Relaxed structures: F-43m CuCl(110) on P63mc ZnO(11-20)

3 cells of CuCl(110) on 2 of ZnO(11-20), with [001] along [0001]; the film is strained by −1.0% and −2.4% in the plane and +2.2% along its normal. The learned potential PET-MAD placed the film on the substrate, for up to three pairs of terminations. DFT then relaxed up to 6 Å on each side of the interface, with the rest of the substrate held and the rest of the film rigid, and the same atoms of each slab alone.

The interface (36 Cl, 36 Cu, 56 O and 56 Zn atoms), relaxed in r2SCAN+rVV10:
184
Lattice="5.2019 0 0 0 11.1961 0 0 0 57.6" pbc="T T F"
O 3.242 0.98 6.657
O 0.642 4.628 6.66
O 3.242 6.578 6.657
O 0.642 10.227 6.66
Zn 5.065 0.711 6.903
Zn 2.465 4.895 6.905
Zn 5.065 6.309 6.903
Zn 2.465 10.493 6.905
Zn 2.601 1.911 8.228
Zn 0 3.692 8.226
Zn 2.601 7.509 8.228
Zn 0 9.29 8.226
O 0.631 1.843 8.279
O 3.232 3.761 8.278
O 0.631 7.442 8.279
O 3.232 9.359 8.278
O 3.218 0.95 9.875
Zn 5.193 0.916 9.909
O 0.618 4.651 9.876
Zn 2.592 4.683 9.91
O 3.218 6.548 9.875
Zn 5.193 6.514 9.909
O 0.618 10.249 9.876
Zn 2.592 10.281 9.91
O 0.627 1.866 11.498
Zn 2.603 1.866 11.498
Zn 0.002 3.732 11.498
O 3.228 3.732 11.498
O 0.627 7.464 11.498
Zn 2.603 7.464 11.498
Zn 0.002 9.33 11.498
O 3.228 9.33 11.498
Zn 0.002 0.933 13.114
O 3.228 0.933 13.114
O 0.627 4.665 13.114
Zn 2.603 4.665 13.114
Zn 0.002 6.531 13.114
O 3.228 6.531 13.114
O 0.627 10.263 13.114
Zn 2.603 10.263 13.114
O 0.627 1.866 14.73
Zn 2.603 1.866 14.73
Zn 0.002 3.732 14.73
O 3.228 3.732 14.73
O 0.627 7.464 14.73
Zn 2.603 7.464 14.73
Zn 0.002 9.33 14.73
O 3.228 9.33 14.73
Zn 0.002 0.933 16.346
O 3.228 0.933 16.346
O 0.627 4.665 16.346
Zn 2.603 4.665 16.346
Zn 0.002 6.531 16.346
O 3.228 6.531 16.346
O 0.627 10.263 16.346
Zn 2.603 10.263 16.346
O 0.627 1.866 17.962
Zn 2.603 1.866 17.962
Zn 0.002 3.732 17.962
O 3.228 3.732 17.962
O 0.627 7.464 17.962
Zn 2.603 7.464 17.962
Zn 0.002 9.33 17.962
O 3.228 9.33 17.962
Zn 0.002 0.933 19.578
O 3.228 0.933 19.578
O 0.627 4.665 19.578
Zn 2.603 4.665 19.578
Zn 0.002 6.531 19.578
O 3.228 6.531 19.578
O 0.627 10.263 19.578
Zn 2.603 10.263 19.578
O 0.627 1.866 21.194
Zn 2.603 1.866 21.194
Zn 0.002 3.732 21.194
O 3.228 3.732 21.194
O 0.627 7.464 21.194
Zn 2.603 7.464 21.194
Zn 0.002 9.33 21.194
O 3.228 9.33 21.194
O 3.224 0.926 22.807
Zn 5.199 0.923 22.797
O 0.618 4.654 22.817
Zn 2.593 4.663 22.805
O 3.216 6.524 22.805
Zn 5.189 6.52 22.787
O 0.622 10.261 22.809
Zn 2.595 10.254 22.816
Zn 2.578 1.845 24.4
O 0.61 1.859 24.412
O 3.207 3.714 24.43
Zn 5.185 3.719 24.421
O 0.614 7.476 24.361
Zn 2.577 7.512 24.386
Zn 5.192 9.333 24.433
O 3.214 9.372 24.461
Zn 5.181 0.912 26.035
O 0.601 4.675 26.039
Zn 2.566 4.729 25.978
O 3.21 6.549 25.98
Zn 5.175 6.561 26.001
O 0.618 10.279 26.036
O 3.204 0.959 26.079
Zn 2.58 10.269 26.121
Zn 2.483 2.099 27.43
O 0.608 7.512 27.494
O 0.602 1.919 27.56
Zn 5.169 3.758 27.622
Zn 2.493 7.475 27.552
Zn 0.003 9.283 27.633
O 3.236 3.852 27.667
O 3.261 9.272 27.652
Cu 2.675 5.155 28.916
Cl 0.971 10.489 29.499
Cu 0.623 1.461 29.617
Cu 3.211 9.425 29.564
Cl 0.811 3.703 29.875
Cl 2.088 6.885 30.055
Cl 3.221 1.509 30.892
Cu 0.495 6.234 31.491
Cl 3.986 9.206 31.59
Cu 4.853 0.237 31.844
Cl 3.917 4.975 31.891
Cu 4.839 2.76 31.959
Cu 2.979 1.498 33.182
Cu 2.566 9.148 33.312
Cu 2.247 5.363 33.389
Cl 1.201 11.015 33.439
Cl 1.255 3.266 33.499
Cl 1.16 7.321 33.475
Cl 3.719 1.58 35.337
Cu 5.075 3.446 35.334
Cl 3.719 5.312 35.337
Cu 5.075 7.178 35.334
Cl 3.719 9.044 35.337
Cu 5.075 10.91 35.334
Cu 2.474 1.58 37.261
Cl 1.118 3.446 37.264
Cu 2.474 5.312 37.261
Cl 1.118 7.178 37.264
Cu 2.474 9.044 37.261
Cl 1.118 10.91 37.264
Cl 3.719 1.58 39.191
Cu 5.075 3.446 39.188
Cl 3.719 5.312 39.191
Cu 5.075 7.178 39.188
Cl 3.719 9.044 39.191
Cu 5.075 10.91 39.188
Cu 2.474 1.58 41.114
Cl 1.118 3.446 41.117
Cu 2.474 5.312 41.114
Cl 1.118 7.178 41.117
Cu 2.474 9.044 41.114
Cl 1.118 10.91 41.117
Cl 3.719 1.58 43.044
Cu 5.075 3.446 43.041
Cl 3.719 5.312 43.044
Cu 5.075 7.178 43.041
Cl 3.719 9.044 43.044
Cu 5.075 10.91 43.041
Cu 2.474 1.58 44.967
Cl 1.118 3.446 44.97
Cu 2.474 5.312 44.967
Cl 1.118 7.178 44.97
Cu 2.474 9.044 44.967
Cl 1.118 10.91 44.97
Cl 3.936 1.583 46.704
Cl 3.936 5.315 46.704
Cl 3.936 9.047 46.704
Cu 5.172 3.441 47.26
Cu 5.172 7.173 47.26
Cu 5.172 10.905 47.26
Cl 1.638 3.473 48.742
Cl 1.638 7.205 48.742
Cl 1.638 10.937 48.742
Cu 3.281 1.611 48.859
Cu 3.281 5.343 48.859
Cu 3.281 9.075 48.859
Cu 4.849 3.467 49.837
Cu 4.849 7.199 49.837
Cu 4.849 10.931 49.837
Cl 4.101 1.601 50.923
Cl 4.101 5.333 50.923
Cl 4.101 9.066 50.923

The strained slab of F-43m CuCl(110) alone (36 Cl and 36 Cu atoms), relaxed in r2SCAN+rVV10:
72
Lattice="5.2019 0 0 0 11.1961 0 0 0 34.56" pbc="T T F"
Cl 1.484 3.464 6.504
Cl 1.486 7.197 6.502
Cl 1.486 10.93 6.507
Cu 2.254 1.599 7.577
Cu 2.251 5.329 7.577
Cu 2.256 9.064 7.575
Cu 0.693 3.471 8.579
Cu 0.702 7.209 8.581
Cu 0.699 10.932 8.582
Cl 4.229 1.6 8.691
Cl 4.228 5.333 8.691
Cl 4.229 9.064 8.693
Cu 2.539 5.314 10.149
Cu 2.532 9.049 10.145
Cu 2.542 1.584 10.151
Cl 1.315 3.453 10.739
Cl 1.317 7.184 10.742
Cl 1.317 10.919 10.741
Cl 3.691 1.589 12.472
Cu 5.048 3.455 12.469
Cl 3.691 5.321 12.472
Cu 5.048 7.187 12.469
Cl 3.691 9.053 12.472
Cu 5.048 10.919 12.469
Cu 2.447 1.589 14.396
Cl 1.091 3.455 14.399
Cu 2.447 5.321 14.396
Cl 1.091 7.187 14.399
Cu 2.447 9.053 14.396
Cl 1.091 10.919 14.399
Cl 3.691 1.589 16.326
Cu 5.048 3.455 16.323
Cl 3.691 5.321 16.326
Cu 5.048 7.187 16.323
Cl 3.691 9.053 16.326
Cu 5.048 10.919 16.323
Cu 2.447 1.589 18.249
Cu 2.447 5.321 18.249
Cu 2.447 9.053 18.249
Cl 1.091 3.455 18.252
Cl 1.091 7.187 18.252
Cl 1.091 10.919 18.252
Cl 3.691 1.589 20.179
Cu 5.048 3.455 20.176
Cl 3.691 5.321 20.179
Cu 5.048 7.187 20.176
Cl 3.691 9.053 20.179
Cu 5.048 10.919 20.176
Cu 2.447 1.589 22.102
Cl 1.091 3.455 22.105
Cu 2.447 5.321 22.102
Cl 1.091 7.187 22.105
Cu 2.447 9.053 22.102
Cl 1.091 10.919 22.105
Cl 3.909 1.592 23.839
Cl 3.909 5.324 23.839
Cl 3.909 9.056 23.839
Cu 5.144 3.45 24.395
Cu 5.144 7.182 24.395
Cu 5.144 10.914 24.395
Cl 1.611 3.482 25.877
Cl 1.611 7.214 25.877
Cl 1.611 10.946 25.877
Cu 3.253 1.62 25.994
Cu 3.253 5.353 25.994
Cu 3.253 9.085 25.994
Cu 4.821 3.476 26.972
Cu 4.821 7.208 26.972
Cu 4.821 10.94 26.972
Cl 4.074 1.61 28.058
Cl 4.074 5.343 28.058
Cl 4.074 9.075 28.058
